Relaxed structures: P63mc MoN(10-10) on Fd-3m MgAl2O4(100)

1 cell of MoN(10-10) on 1 of MgAl2O4(100), with [0001] along [011]; the film is strained by +1.1% and −0.6% in the plane and +0.2% along its normal. The learned potential PET-MAD placed the film on the substrate, for up to three pairs of terminations. DFT then relaxed up to 6 Å on each side of the interface, with the rest of the substrate held and the rest of the film rigid, and the same atoms of each slab alone.

The strained slab of P63mc MoN(10-10) alone (24 Mo and 24 N atoms), relaxed in r2SCAN+rVV10:
48
Lattice="5.7005 0 0 0 5.7005 0 0 0 26.88" pbc="T T F"
N 3.051 2.844 6.614
N 3.033 5.692 6.609
Mo 1.681 1.416 7.403
Mo 4.345 1.404 7.371
Mo 1.681 4.268 7.405
Mo 4.344 4.279 7.368
N 0.173 2.842 7.786
N 0.182 5.692 7.828
N 3.024 1.414 8.955
N 3.03 4.274 8.955
Mo 1.57 2.846 9.619
Mo 1.573 5.693 9.632
Mo 4.446 2.841 9.722
Mo 4.451 5.697 9.747
N 0.255 1.427 10.552
N 0.237 4.259 10.55
N 2.954 2.841 11.323
N 2.966 5.693 11.364
Mo 4.455 1.445 12.064
Mo 4.442 4.234 12.061
Mo 1.605 1.456 12.323
Mo 1.593 4.22 12.328
N 0.106 5.691 13.021
N 0.101 2.846 13.052
N 3.182 1.442 13.837
N 3.099 4.271 13.838
Mo 1.639 0.073 14.541
Mo 1.642 2.796 14.566
Mo 4.488 2.926 14.825
Mo 4.494 5.651 14.8
N 0.224 1.429 15.534
N 0.306 4.286 15.541
N 2.987 0.01 16.335
N 2.985 2.857 16.349
Mo 4.443 1.422 17.13
Mo 4.454 4.291 17.121
Mo 1.647 1.425 17.246
Mo 1.655 4.288 17.256
N 0.176 0.008 17.958
N 0.179 2.856 17.953
N 3.023 1.437 19.041
N 3.061 4.288 19.061
Mo 4.59 0.054 19.52
Mo 4.59 2.818 19.514
Mo 1.556 2.882 19.49
Mo 1.556 5.692 19.492
N 0.194 1.436 20.266
N 0.144 4.285 20.251

The interface (18 Al, 9 Mg, 24 Mo, 24 N and 36 O atoms), relaxed in r2SCAN+rVV10:
111
Lattice="5.7005 0 0 0 5.7005 0 0 0 48" pbc="T T F"
O 1.285 3.203 7.377
O 4.088 4.568 7.925
Al 5.66 3.941 8.011
Mg 2.751 3.095 8.548
O 5.614 1.124 9.621
O 2.785 1.272 9.727
Al 4.183 5.614 9.66
O 0.094 4.374 9.751
Al 1.347 0.054 9.985
O 2.715 4.439 9.997
Mg 0.008 2.702 10.791
O 4.086 0.012 11.67
O 1.56 0.078 11.789
Al 2.87 1.448 11.813
Al 2.835 4.282 11.834
O 1.573 2.844 11.937
O 4.125 2.849 11.914
Mg 5.639 5.698 12.836
O 2.85 1.578 13.728
O 2.85 4.122 13.728
Al 1.425 2.85 13.836
Al 4.275 2.85 13.836
O 0 1.578 13.944
O 0 4.122 13.944
Mg 2.85 0 14.844
O 1.272 2.85 15.743
O 4.429 2.85 15.743
Al 0 1.425 15.851
Al 0 4.275 15.851
O 1.272 0 15.96
O 4.429 0 15.96
Mg 2.85 2.85 16.859
O 0 1.272 17.758
O 0 4.429 17.758
Al 1.425 0 17.867
Al 4.275 0 17.867
O 2.85 1.272 17.975
O 2.85 4.429 17.975
Mg 0 2.85 18.875
O 1.578 0 19.774
O 4.122 0 19.774
Al 2.85 1.425 19.882
Al 2.85 4.275 19.882
O 1.578 2.85 19.991
O 4.122 2.85 19.991
Mg 0.005 0.001 20.914
O 2.855 1.585 21.792
O 2.855 4.117 21.791
Al 1.42 2.852 21.901
Al 4.28 2.851 21.884
O 5.696 1.594 22.019
O 5.695 4.109 22.018
Mg 2.958 0 22.885
O 1.274 2.853 23.805
O 4.405 2.852 23.852
Al 5.649 4.267 23.95
O 1.339 0.001 23.964
O 4.525 0.004 23.977
Al 5.652 1.44 23.951
Mg 2.828 2.838 24.932
Al 1.31 0.001 25.701
O 0.27 1.412 25.95
O 0.257 4.299 25.951
N 2.785 0.011 26.824
N 3.01 2.864 26.904
Mo 4.349 1.349 27.733
Mo 4.355 4.364 27.715
Mo 1.55 1.59 27.783
Mo 1.545 4.117 27.788
N 0.189 0.005 28.382
N 0.01 2.857 28.398
N 2.975 1.43 29.293
N 2.93 4.293 29.279
Mo 4.391 2.914 29.999
Mo 4.391 5.653 29.98
Mo 1.526 0.065 30.117
Mo 1.534 2.808 30.185
N 5.692 1.436 30.948
N 0.037 4.277 30.953
N 3.056 5.697 31.738
N 2.962 2.845 31.768
Mo 1.522 1.357 32.484
Mo 1.518 4.334 32.459
Mo 4.368 1.486 32.743
Mo 4.374 4.211 32.718
N 0.209 2.851 33.445
N 0.128 5.679 33.446
N 2.837 4.257 34.234
N 2.826 1.402 34.263
Mo 4.334 2.855 34.959
Mo 4.322 5.645 34.956
Mo 1.484 2.867 35.218
Mo 1.472 5.631 35.223
N 0.021 1.401 35.933
N 5.693 4.254 35.964
N 2.958 5.674 36.75
N 3.014 2.833 36.754
Mo 1.519 1.444 37.519
Mo 1.518 4.209 37.533
Mo 4.32 1.362 37.658
Mo 4.318 4.297 37.67
N 0.061 2.825 38.359
N 0.12 5.681 38.368
N 2.953 1.402 39.463
N 2.925 4.256 39.491
Mo 1.385 0.015 39.932
Mo 1.394 2.795 39.906
Mo 4.424 2.836 39.91
Mo 4.423 5.667 39.904
N 0.092 1.401 40.673
N 0.136 4.255 40.662

The strained slab of P63mc MoN(10-10) alone (24 Mo and 24 N atoms), relaxed in r2SCAN+rVV10:
48
Lattice="5.7005 0 0 0 5.7005 0 0 0 26.88" pbc="T T F"
N 2.958 0.026 6.622
N 3.081 2.876 6.602
Mo 4.368 1.384 7.41
Mo 1.7 1.55 7.357
Mo 1.7 4.206 7.365
Mo 4.367 4.365 7.414
N 0.233 0.026 7.809
N 0.109 2.875 7.847
N 3.008 1.45 8.946
N 3.013 4.297 8.953
Mo 4.476 0.028 9.642
Mo 4.472 2.866 9.627
Mo 1.591 0.03 9.714
Mo 1.598 2.865 9.762
N 0.094 4.297 10.547
N 0.093 1.452 10.564
N 3.119 0.029 11.345
N 3.036 2.871 11.362
Mo 1.594 1.387 12.081
Mo 1.59 4.364 12.056
Mo 4.44 1.517 12.34
Mo 4.446 4.241 12.315
N 0.2 0.009 13.043
N 0.281 2.882 13.042
N 2.909 4.287 13.831
N 2.898 1.432 13.86
Mo 4.406 2.885 14.556
Mo 4.394 5.675 14.553
Mo 1.556 2.897 14.815
Mo 1.544 5.661 14.82
N 0.093 1.431 15.53
N 0.064 4.284 15.561
N 3.03 0.004 16.347
N 3.086 2.863 16.351
Mo 1.591 1.474 17.116
Mo 1.59 4.24 17.13
Mo 4.392 1.393 17.256
Mo 4.39 4.327 17.267
N 0.192 0.011 17.965
N 0.133 2.855 17.956
N 3.025 1.432 19.061
N 2.997 4.287 19.088
Mo 1.456 0.045 19.53
Mo 1.466 2.825 19.503
Mo 4.496 2.866 19.508
Mo 4.495 5.697 19.501
N 0.164 1.432 20.27
N 0.207 4.285 20.259
